Relaxed surfaces of SnLa15HfAl15O48 (R3)

Miller indices refer to the conventional cell with roughly a = 10.8 Å, c = 26.3 Å. A slab's termination, or an adsorbate's site, needn't be the most stable one. Unless it was free, the lattice is the bulk crystal's, which may come from another functional.

A (01-12) slab (30 Al, 2 Hf, 30 La, 96 O and 2 Sn atoms), relaxed in r2SCAN with the first 64 atoms held:
160
Lattice="10.7784 0 0 0 10.8057 0 0 0 30.7721" pbc="T T F"
O 9.235 1.269 13.337
O 1.308 1.549 13.345
O 3.967 6.645 13.41
O 9.329 6.612 13.443
O 1.234 6.891 13.442
O 6.646 6.852 13.406
Al 5.419 0.003 13.547
O 3.95 1.243 13.452
O 6.614 1.48 13.457
Al 2.73 2.735 13.547
Al 8.077 2.717 13.54
Al 5.425 5.403 13.542
Hf 0.017 0 13.555
O 9.56 3.931 13.629
O 1.453 4.156 13.592
Al 0.033 5.405 13.56
Al 2.743 8.084 13.566
Al 8.092 8.074 13.562
O 4.215 9.333 13.641
O 4.17 3.958 13.696
O 6.855 4.162 13.7
O 1.584 9.533 13.735
O 6.885 9.573 13.652
O 9.537 9.235 13.763
Sn 2.918 5.403 15.321
La 8.057 0 15.499
O 5.423 0.136 15.462
O 2.665 2.487 15.458
O 8.163 2.508 15.453
La 5.416 2.708 15.459
La 0.08 2.84 15.5
La 8.118 5.401 15.467
O 10.708 5.512 15.467
O 5.416 5.605 15.451
O 8.043 7.9 15.47
La 0.095 7.981 15.521
O 2.789 7.982 15.474
La 5.414 8.099 15.457
La 2.8 10.801 15.532
O 0.031 0.302 15.556
O 6.722 3.974 17.174
O 4.039 4.07 17.235
O 1.321 9.407 17.206
O 9.4 9.53 17.195
O 9.396 4.122 17.284
Al 5.418 5.39 17.334
O 6.705 9.392 17.268
O 4.034 9.517 17.288
Al 0.037 0.015 17.399
Al 5.43 0 17.364
O 4.143 1.397 17.441
Al 2.729 2.712 17.358
Al 8.128 2.699 17.365
O 1.274 3.953 17.36
Al 0.048 5.403 17.359
Al 2.731 8.092 17.361
Al 8.125 8.103 17.36
O 6.841 1.278 17.459
O 1.383 6.744 17.514
O 6.841 6.68 17.524
O 9.525 6.814 17.466
O 1.469 1.282 17.555
O 9.527 1.425 17.561
O 4.157 6.831 17.56
O 5.137 0.145 7.81
O 0.229 0.21 7.774
O 2.837 2.482 7.77
O 8.172 2.888 7.786
O 10.7 5.633 7.765
O 5.392 5.66 7.783
O 8.098 7.764 7.812
O 2.892 7.895 7.762
La 2.684 0.067 8.032
La 5.455 2.483 8.033
La 10.577 2.511 7.999
La 2.739 5.503 8.035
La 5.442 8.094 8.038
La 10.561 8.108 7.999
La 8.061 5.382 8.056
O 1.268 3.964 9.512
O 1.298 9.332 9.525
O 6.646 4 9.619
O 3.979 4.144 9.565
O 9.427 9.429 9.594
Al 2.703 2.721 9.715
Al 8.069 2.695 9.727
O 9.388 4.132 9.722
Al 0.013 5.39 9.698
Al 2.706 8.113 9.74
Al 8.073 8.138 9.734
O 6.608 9.32 9.692
O 3.965 9.521 9.696
Al 5.417 10.778 9.711
Al 10.752 10.759 9.667
O 6.733 1.355 9.793
O 9.536 1.456 9.846
Al 5.392 5.393 9.761
O 1.45 6.665 9.759
O 9.51 6.799 9.849
O 1.447 1.281 9.859
O 4.108 1.419 9.878
O 6.811 6.671 9.87
O 4.126 6.82 9.855
La 8.015 0.003 11.549
O 0.023 10.552 11.512
O 2.749 2.924 11.604
O 8.033 2.867 11.614
O 5.397 5.217 11.645
O 0.07 5.297 11.61
O 2.667 8.252 11.635
O 8.126 8.275 11.636
O 5.428 10.682 11.627
La 2.782 0.002 11.688
La 5.394 2.699 11.73
La 0.012 2.809 11.676
La 8.083 5.391 11.738
La 10.768 8.019 11.673
La 5.403 8.117 11.737
La 2.7 5.408 11.771
O 2.805 2.834 19.226
O 0.01 5.31 19.208
O 2.703 8.258 19.205
O 8.156 8.349 19.242
O 5.523 10.694 19.244
La 8.139 0.031 19.254
O 8.058 2.782 19.253
O 5.429 5.193 19.297
La 2.673 5.402 19.349
O 10.719 10.633 19.26
La 5.4 2.633 19.414
La 0.077 2.734 19.388
La 8.192 5.406 19.386
La 0.086 8.058 19.374
La 5.393 8.119 19.369
La 2.732 10.803 19.398
O 4.087 1.315 21.001
O 1.363 1.351 21.007
Al 0.063 5.383 21.042
O 1.371 6.756 20.996
O 9.482 6.776 21.003
O 6.834 6.859 21.044
Al 2.692 8.154 21.038
Al 2.685 2.697 21.053
Al 8.196 2.773 21.073
O 1.385 4.056 21.077
O 9.511 4.05 21.097
O 3.995 6.818 21.068
Al 8.181 8.107 21.05
O 4.103 9.434 21.096
O 1.382 9.458 21.145
Al 0.116 10.765 21.07
Al 5.354 10.761 21.067
O 6.835 1.265 21.23
O 9.4 1.287 21.237
O 4.016 3.932 21.316
O 6.872 3.974 21.306
Hf 5.409 5.356 21.302
O 6.854 9.539 21.386
O 9.409 9.541 21.422
Sn 8.097 0.028 22.607

A (10-14) slab (30 Al, 2 Hf, 30 La, 96 O and 2 Sn atoms), relaxed in r2SCAN with the first 64 atoms held:
160
Lattice="10.8057 0 0 0 15.2623 0 0 0 26.3214" pbc="T T F"
La 2.695 1.872 11.826
O 5.267 1.876 11.818
La 8.109 1.87 11.827
O 10.603 1.864 11.825
Al 0.013 3.747 11.83
Al 5.403 3.777 11.818
O 0.276 5.592 11.806
La 2.789 5.631 11.839
La 8.013 5.638 11.834
O 5.511 5.675 11.82
Hf 0 7.599 11.828
Al 5.4 7.604 11.812
La 7.966 9.545 11.772
La 2.825 9.565 11.758
O 10.504 9.601 11.821
Al 5.403 11.403 11.811
Al 10.79 11.443 11.822
O 0.208 13.329 11.826
La 2.708 13.315 11.827
O 5.532 13.321 11.834
La 8.096 13.317 11.825
Al 0 15.218 11.81
Al 5.399 15.223 11.816
O 5.294 9.511 11.922
O 6.876 0.05 13.02
O 1.445 0.105 13.065
O 4.006 3.85 13.105
O 9.378 3.969 13.092
O 6.874 7.669 13.064
O 1.571 7.803 13.087
O 3.992 11.506 13.112
O 9.38 11.6 13.111
O 1.333 3.643 13.209
O 6.692 3.697 13.214
O 1.275 11.234 13.237
O 6.684 11.323 13.241
O 4.193 7.482 13.294
O 4.16 15.122 13.284
O 9.563 15.081 13.267
O 9.536 7.376 13.388
Sn 0 1.725 14.322
La 5.407 1.936 14.442
O 2.501 13.29 14.445
O 8.227 1.878 14.453
Al 2.691 3.761 14.519
Al 8.117 3.765 14.517
O 2.533 5.688 14.459
La 5.403 5.688 14.531
Al 2.732 7.596 14.532
Al 8.089 7.575 14.547
La 5.404 9.502 14.513
O 8.297 9.488 14.467
Al 2.703 11.395 14.512
Al 8.106 11.399 14.509
La 0.001 13.316 14.515
La 5.403 13.262 14.45
Al 2.668 15.213 14.504
Al 8.125 15.232 14.491
O 2.916 1.862 14.576
La 0.014 5.545 14.59
O 7.895 5.666 14.573
La 0 9.533 14.573
O 2.905 9.504 14.587
O 7.923 13.314 14.558
Sn 4.602 9.669 7.48
O 4.343 7.626 8.044
O 0.993 3.781 8.107
O 6.358 3.76 8.141
O 9.706 7.586 8.12
O 0.997 11.432 8.109
O 9.729 15.203 8.132
O 6.132 11.187 8.161
O 4.366 15.186 8.151
O 8.015 5.663 9.028
La 10.761 5.703 8.954
O 2.907 9.623 8.964
La 10.695 9.624 8.987
O 7.89 13.268 9.005
O 2.775 1.896 9.078
La 5.358 1.881 9.058
O 8.149 1.888 9.113
La 10.755 1.893 9.053
O 2.631 5.718 9.12
La 5.435 5.746 9.079
La 5.34 13.29 9.108
La 10.755 13.335 9.066
O 2.573 13.362 9.115
Al 2.458 3.788 9.212
Al 7.848 3.775 9.199
Al 2.963 7.639 9.222
Al 8.214 7.609 9.195
O 8.237 9.544 9.151
Al 7.64 11.289 9.161
Al 2.46 11.469 9.236
Al 2.899 15.242 9.224
Al 8.265 15.198 9.207
O 1.262 7.799 10.073
O 6.631 0.028 10.218
O 1.222 0.086 10.226
O 9.545 3.864 10.213
O 4.134 3.862 10.255
O 6.659 7.547 10.283
O 9.552 11.572 10.258
O 4.017 11.617 10.411
O 1.469 3.63 10.687
O 6.876 3.714 10.707
O 9.201 7.447 10.677
O 3.873 7.513 10.748
O 1.431 11.257 10.683
O 6.875 11.411 10.742
O 9.295 15.111 10.703
O 3.895 15.167 10.729
O 4.171 3.867 15.632
O 1.198 7.645 15.605
O 6.606 7.695 15.633
O 1.202 15.231 15.614
O 6.618 0.065 15.656
O 9.503 3.887 15.709
O 9.567 11.479 15.652
O 4.176 11.551 15.653
O 6.814 3.652 16.112
O 1.448 3.792 16.145
O 3.947 7.487 16.133
O 1.42 11.319 16.089
O 6.848 11.279 16.092
O 3.877 15.058 16.095
O 9.348 15.127 16.134
O 9.322 7.521 16.166
Al 5.138 3.81 17.143
Al 10.6 3.766 17.124
Al 0.203 7.573 17.108
Al 5.615 7.58 17.13
Al 10.586 11.365 17.128
Al 0.214 15.245 17.097
La 2.605 1.888 17.209
La 8.276 1.908 17.211
O 0.049 5.676 17.241
O 5.479 5.664 17.245
O 10.742 9.479 17.206
Al 5.147 11.351 17.154
La 2.594 13.25 17.25
O 0.048 13.269 17.248
O 10.779 1.865 17.344
La 8.088 5.638 17.281
La 2.661 5.676 17.303
La 8.097 9.447 17.282
La 2.694 9.454 17.274
O 5.303 9.473 17.258
La 8.199 13.212 17.262
Hf 5.612 15.213 17.336
O 5.284 1.945 17.375
O 5.549 13.158 17.428
O 3.647 3.82 18.208
O 9.145 3.79 18.245
O 1.647 7.613 18.215
O 7.071 7.605 18.217
O 3.64 11.387 18.206
O 9.144 11.378 18.235
O 1.693 15.221 18.179
O 7.324 15.247 18.308

A (11-20) slab (30 Al, 2 Hf, 30 La, 96 O and 2 Sn atoms), relaxed in r2SCAN with the first 64 atoms held:
160
Lattice="10.7784 0 0 -0.0548 15.2622 0 0 0 26.3893" pbc="T T F"
O 10.747 5.631 11.55
O -0.04 13.367 11.617
O 5.385 5.728 11.696
O 5.343 13.345 11.717
Al 5.383 0.012 11.828
Sn 2.498 1.773 11.826
La 8.077 1.919 11.824
Al -0.002 3.786 11.813
Al 5.369 3.811 11.826
La 2.752 5.593 11.811
La 8.001 5.679 11.826
Hf -0.017 7.638 11.826
Al 5.36 7.63 11.829
La 2.721 9.582 11.826
La 7.979 9.615 11.821
Al 5.349 11.447 11.826
Al -0.037 11.482 11.841
La 2.649 13.364 11.824
La 8.054 13.368 11.826
Al 10.715 15.256 11.826
O 5.487 1.919 11.935
O 0.001 1.903 12.028
O 5.355 9.545 11.961
O -0.031 9.639 12.128
O 6.811 15.157 13.035
O 9.354 3.976 13.103
O 1.544 7.42 13.095
O 6.828 7.535 13.068
O 3.937 11.543 13.104
O 9.309 11.638 13.108
O 1.395 15.124 13.068
O 6.669 3.918 13.236
O 4.033 3.967 13.166
O 6.635 11.525 13.223
O 1.26 4.012 13.253
O 4.164 7.54 13.306
O 1.251 11.644 13.251
O 9.494 15.12 13.275
O 4.128 15.156 13.314
O 9.471 7.428 13.374
O 8.152 1.922 14.323
O 2.615 9.537 14.334
O 8.113 9.542 14.313
O 2.628 1.926 14.405
La 5.322 1.973 14.403
La 5.362 13.301 14.44
Al 2.673 0.018 14.507
Al 8.103 0.014 14.496
La 0.002 1.909 14.522
Al 2.685 3.813 14.514
Al 8.07 3.812 14.526
La 5.377 5.723 14.52
Al 2.702 7.623 14.542
La 5.363 9.542 14.533
Al 2.65 11.448 14.525
Al 8.05 11.441 14.537
La -0.041 13.356 14.535
La -0.004 5.677 14.619
Al 8.048 7.63 14.56
O 2.735 5.715 14.737
O 7.996 5.707 14.727
La 10.698 9.583 14.665
O 2.692 13.362 14.709
O 7.982 13.368 14.696
O 1.013 3.827 8.089
O 6.375 3.83 8.123
O 4.32 7.602 8.118
O 9.684 7.597 8.11
O 0.962 11.48 8.098
O 6.326 11.5 8.115
O 4.32 15.226 8.141
O 9.7 15.238 8.13
O 8.015 9.558 8.949
La 10.689 9.583 8.87
La 0 1.898 8.997
O 2.707 1.903 8.952
O 8.04 1.89 9.016
La 10.749 5.664 8.987
O 2.693 9.57 8.998
La 5.322 9.558 8.979
La 5.352 1.907 9.066
La 5.355 5.715 9.055
La 5.319 13.374 9.11
La 10.721 13.367 9.083
Al 2.918 0.043 9.235
Al 8.293 0.028 9.223
Al 2.464 3.748 9.231
Al 7.829 3.771 9.208
O 2.626 5.733 9.194
O 8.049 5.72 9.181
Al 2.88 7.658 9.209
Al 8.205 7.661 9.172
Al 2.413 11.425 9.223
Al 7.793 11.438 9.195
O 2.62 13.342 9.194
O 8.061 13.343 9.184
O 1.174 7.766 10.076
O 6.638 0.033 10.216
O 1.235 0.081 10.208
O 9.5 3.699 10.187
O 4.144 3.828 10.195
O 6.532 7.711 10.16
O 9.478 11.335 10.226
O 4.081 11.382 10.272
O 3.921 0.016 10.719
O 9.293 0.102 10.723
O 1.437 3.7 10.682
O 6.857 3.762 10.712
O 9.103 7.772 10.706
O 1.418 11.329 10.71
O 6.808 11.382 10.69
O 3.823 7.7 10.751
O 1.16 0.044 15.62
O 1.224 7.687 15.644
O 6.552 7.697 15.612
O 9.511 11.455 15.64
O 6.587 0.164 15.652
O 4.156 3.666 15.675
O 9.54 3.731 15.66
O 4.086 11.295 15.654
O 6.666 11.483 15.966
O 9.327 0.083 16.104
O 3.839 0.155 16.126
O 6.818 3.705 16.107
O 1.4 3.767 16.104
O 9.388 7.574 16.068
O 1.372 11.397 16.068
O 3.956 7.802 16.182
Al 0.176 0.007 17.133
Al 10.554 3.825 17.149
Al 0.169 7.662 17.127
Al 5.626 7.706 17.11
Al 5.109 11.425 17.11
Al 5.14 3.849 17.168
O 0.013 5.696 17.208
O 5.408 5.745 17.179
La 8.098 5.795 17.227
Al 10.349 11.264 17.191
La 8.078 13.2 17.21
La 2.52 13.302 17.236
Hf 5.586 0.051 17.337
O 10.767 1.928 17.337
La 2.6 1.97 17.31
La 8.171 1.986 17.316
La 2.662 5.778 17.283
O 0.087 9.534 17.283
La 2.598 9.561 17.341
O 5.313 13.276 17.291
O 10.644 13.31 17.255
O 5.462 9.605 17.502
O 5.43 2.053 17.597
O 3.626 3.901 18.222
O 9.091 3.882 18.23
O 1.617 7.604 18.248
O 8.883 11.278 18.238
O 3.605 11.47 18.208
O 1.591 15.238 18.201
O 7.012 7.667 18.307
O 7.245 15.206 18.305
Sn 7.243 9.66 18.888

A (0001) slab (30 Al, 2 Hf, 30 La, 96 O and 2 Sn atoms), relaxed in r2SCAN with the first 100 atoms held:
160
Lattice="10.8057 0 0 -5.4029 9.358 0 0 0 34.2784" pbc="T T F"
Al 0.015 3.093 12.238
Al 5.403 3.119 12.206
Al -2.732 7.798 12.238
Al 2.717 7.825 12.238
O -0.208 1.554 13.326
La 2.71 1.563 13.32
O 5.273 1.565 13.329
La 8.097 1.565 13.32
O 6.814 3.784 13.329
O 4.122 4.009 13.329
O -1.275 4.079 13.274
O 2.508 6.214 13.274
La 5.401 6.23 13.32
O -1.233 8.423 13.274
O 4.162 8.401 13.326
O -3.953 8.762 13.326
O 1.425 3.707 13.382
La 0 6.239 13.387
O -2.905 6.27 13.382
O 1.48 8.739 13.382
Al 0 0 14.401
Al 5.406 0 14.409
Al -2.703 4.682 14.409
Al 2.699 4.676 14.409
O 3.93 0.619 15.446
La 5.403 3.119 15.434
O 8.304 3.094 15.446
O 3.974 5.645 15.446
O 9.361 0.6 15.514
O 1.242 0.951 15.514
La -0.001 3.113 15.518
O 1.278 5.344 15.514
O -1.414 5.579 15.514
La -2.706 7.803 15.518
O 0.136 7.793 15.514
La 2.708 7.8 15.518
O 5.605 7.806 15.514
O 6.646 0.927 15.552
O 2.883 3.139 15.552
O 6.68 5.292 15.552
Al 2.681 1.533 16.602
Al 8.138 1.555 16.602
Al 0 6.239 16.609
Al 5.39 6.27 16.602
Sn 0 0 17.475
O 4.13 2.066 17.645
O 6.951 2.544 17.645
O 5.127 4.748 17.645
O -1.247 2.258 17.669
La -2.61 4.727 17.694
O -0.109 4.688 17.704
La 2.614 4.735 17.694
O 1.397 6.92 17.704
O -1.289 7.108 17.704
O 4.07 7.149 17.669
O -2.824 9.308 17.669
La -0.005 9.255 17.694
O 7.89 0.035 17.761
O 1.488 2.508 17.761
O 6.831 6.816 17.761
Al 0.003 3.106 18.808
Hf 5.403 3.119 18.818
Al -2.714 7.803 18.808
Al 2.712 7.807 18.808
La 2.578 1.472 19.893
La 8.242 1.497 19.893
O -1.471 3.774 19.868
O 1.209 4.06 19.95
La 0 6.239 19.928
O 2.87 6.197 19.868
O -2.492 6.281 19.95
La 5.388 6.39 19.893
O 1.282 8.375 19.95
O -1.399 8.745 19.868
O 5.705 1.479 19.965
O 0.109 1.611 19.996
O 3.832 3.678 19.965
O 6.672 4.201 19.965
O -4.062 8.458 19.996
O 3.953 8.647 19.996
Al 0 0 20.995
Al -2.686 4.706 21.027
Al 2.671 4.679 21.027
Al 0.015 9.331 21.027
O 1.411 0.665 22.118
O 9.524 0.889 22.118
O 4.127 0.959 22.064
La -0.002 3.111 22.109
O 7.911 3.095 22.064
O -1.241 5.281 22.116
O 4.17 5.304 22.064
O 1.45 5.642 22.116
La -2.708 7.804 22.109
O -0.208 7.792 22.116
La 2.71 7.801 22.109
O 5.273 7.804 22.118
O 6.828 0.587 22.171
La 5.403 3.119 22.177
O 2.497 3.151 22.171
O 6.883 5.62 22.171
Al 0 0 8.148
O 1.499 0.564 8.882
O 9.568 1.016 8.882
O -1.235 4.954 8.943
O 1.73 5.812 8.943
O 5.142 7.778 8.882
O -0.495 7.95 8.943
La 0.169 3.145 8.95
La -2.763 7.639 8.95
La 2.595 7.931 8.95
O 6.937 0.535 9.184
O 2.398 3.083 9.184
O 6.874 5.74 9.184
Hf 0 6.239 9.853
Al 8.136 1.429 10.138
Al 2.573 1.597 10.138
Al 5.5 6.331 10.138
O -1.412 2.549 10.948
O 3.901 6.861 10.948
O -2.489 9.306 10.948
La 5.412 0.135 11.033
La 2.814 4.604 11.033
La 7.983 4.62 11.033
O 0.355 4.583 11.143
O -1.611 6.759 11.143
O 1.256 7.373 11.143
O 8.425 0.029 11.246
O 1.215 2.048 11.246
O 3.966 2.321 11.172
O 6.813 2.275 11.172
O 5.429 4.763 11.172
O 6.569 7.282 11.246
La 0 0 11.267
Al 0 6.239 23.216
Al 2.694 1.55 23.262
Al 8.117 1.558 23.262
Al 5.398 6.25 23.262
La 0 0 24.212
O 6.732 2.206 24.215
O 3.948 2.425 24.215
O 0.5 4.681 24.155
O 5.529 4.727 24.215
O -1.599 6.585 24.155
O 1.099 7.451 24.155
La 5.412 0.351 24.296
O -1.399 2.566 24.252
La 3.001 4.496 24.296
La 7.796 4.511 24.296
O 3.88 6.863 24.252
O -2.481 9.287 24.252
O 1.163 2.126 24.534
O -4.143 7.288 24.534
O 2.98 9.302 24.534
Al -0.059 3.345 25.119
Al 2.535 7.635 25.119
Al -2.476 7.736 25.119
O -0.642 4.291 26.487
O 2.008 6.657 26.487
O -1.366 7.768 26.487
Sn 0 6.239 26.881
